Relaxed structures: Pm-3m RuAl(100) on I-42d ZnSiAs2(100)

13 cells of RuAl(100) on 2 of ZnSiAs2(100), with [02-3] along [001]; the film is strained by +4.1% and +1.5% in the plane and −2.2% along its normal. The learned potential PET-MAD placed the film on the substrate, for up to three pairs of terminations. DFT then relaxed up to 6 Å on each side of the interface, with the rest of the substrate held and the rest of the film rigid, and the same atoms of each slab alone.

The strained slab of Pm-3m RuAl(100) alone (52 Al and 52 Ru atoms), relaxed in r2SCAN+rVV10:
104
Lattice="0 10.9018 0 -11.1835 0 0 0 0 23.04" pbc="T T F"
Ru -1.529 0.166 6.617
Ru -3.785 2.897 6.611
Ru -8.371 3.552 6.555
Ru -0.739 4.332 6.639
Ru -4.852 5.277 6.639
Ru -9.743 5.744 6.628
Ru -6.948 8.068 6.625
Ru -0.563 8.616 6.63
Ru -4.779 9.498 6.619
Ru -8.322 10.219 6.569
Ru -6.15 0.732 6.65
Ru -10.65 2.135 6.662
Ru -2.78 6.908 6.675
Al -5.894 3.102 7.896
Al -7.41 5.679 7.881
Al -9.29 8.123 7.89
Al -3.917 0.654 7.975
Al -1.582 2.33 8.047
Al -2.509 9.054 8.025
Al -10.734 10.683 7.969
Al -8.355 1.461 8.052
Al -2.947 4.798 8.081
Al -0.614 6.473 8.065
Al -4.883 7.397 8.093
Al -10.075 3.963 8.272
Al -6.596 9.843 8.289
Ru -5.279 5.222 9.324
Ru -1.825 0.2 9.401
Ru -6.152 1.072 9.439
Ru -3.668 2.739 9.42
Ru -7.887 3.568 9.402
Ru -9.593 6.103 9.418
Ru -7.087 7.71 9.42
Ru -0.208 8.607 9.358
Ru -8.768 10.25 9.429
Ru -10.523 1.858 9.462
Ru -1.003 4.391 9.53
Ru -2.741 6.929 9.468
Ru -4.462 9.465 9.504
Al -3.997 0.651 10.912
Al -8.33 1.469 10.901
Al -1.493 2.279 10.919
Al -5.769 3.169 10.908
Al -3.202 4.82 10.921
Al -7.442 5.639 10.894
Al -0.571 6.532 10.916
Al -4.916 7.309 10.909
Al -9.226 8.178 10.899
Al -2.29 9.025 10.92
Al -10.91 10.662 10.914
Al -10.011 3.981 10.951
Al -6.635 9.847 10.954
Ru -1.882 0.208 12.342
Ru -6.183 1.046 12.342
Ru -10.484 1.885 12.342
Ru -3.602 2.723 12.342
Ru -7.904 3.562 12.342
Ru -1.021 4.401 12.342
Ru -5.323 5.239 12.342
Ru -9.624 6.078 12.342
Ru -2.742 6.916 12.342
Ru -7.043 7.755 12.342
Ru -0.161 8.594 12.342
Ru -4.463 9.432 12.342
Ru -8.764 10.271 12.342
Al -4.034 0.627 13.748
Al -8.335 1.465 13.748
Al -1.453 2.304 13.748
Al -5.755 3.143 13.748
Al -10.056 3.981 13.748
Al -3.174 4.82 13.748
Al -7.475 5.658 13.748
Al -0.593 6.497 13.748
Al -4.894 7.336 13.748
Al -9.196 8.174 13.748
Al -2.314 9.013 13.748
Al -6.615 9.851 13.748
Al -10.916 10.69 13.748
Ru -1.881 0.205 15.317
Ru -6.183 1.044 15.317
Ru -10.484 1.883 15.317
Ru -3.602 2.721 15.317
Ru -7.903 3.56 15.317
Ru -1.021 4.399 15.317
Ru -5.323 5.237 15.317
Ru -9.624 6.076 15.317
Ru -2.742 6.914 15.317
Ru -7.043 7.753 15.317
Ru -0.161 8.591 15.317
Ru -4.462 9.43 15.317
Ru -8.764 10.269 15.317
Al -4.033 0.628 16.509
Al -8.334 1.467 16.509
Al -1.452 2.305 16.509
Al -5.753 3.144 16.509
Al -10.055 3.982 16.509
Al -3.173 4.821 16.509
Al -7.474 5.66 16.509
Al -0.592 6.498 16.509
Al -4.893 7.337 16.509
Al -9.194 8.175 16.509
Al -2.312 9.014 16.509
Al -6.614 9.853 16.509
Al -10.915 10.691 16.509
